Relaxed structures: Cu5Sn4 with Co on 3 of 15 Cu sites and Bi on 2 of 12 Sn sites

The cell and atoms relaxed within their starting symmetry. The learned potential PET-MAD chose the sites of any additives.

The crystal (Bi2Co3Cu12Sn10), relaxed in r2SCAN:
27
Lattice="7.2767 0.0009 -0.0011 -3.6376 6.3122 -0.0089 -0.0015 -0.1116 10.2352" pbc="T T T"
Co -1.292 6.309 -0.004
Sn 1.029 2.182 0.06
Cu 3.503 2.06 1.269
Cu -0.201 4.187 1.263
Cu 3.58 6.245 1.261
Sn 5.978 1.946 2.496
Co 4.68 4.103 2.536
Sn 2.162 4.197 2.481
Sn 2.342 -0.005 2.595
Cu 7.189 -0.039 3.81
Cu 3.416 2.077 3.795
Cu -0.166 4.101 3.804
Sn 1.04 2.08 5.045
Bi 4.708 -0.045 5.102
Bi 4.68 4.131 5.204
Cu 7.17 0.022 6.418
Cu 3.398 2.054 6.418
Cu -0.129 4.111 6.423
Sn -1.284 6.198 7.644
Co 1.04 2.093 7.655
Sn 5.79 1.996 7.766
Sn 2.328 4.268 7.753
Cu 7.228 -0.046 8.955
Cu 3.426 2.016 8.96
Cu -0.147 4.124 8.951
Sn 4.668 4.011 10.157
Sn 1.221 6.192 10.223
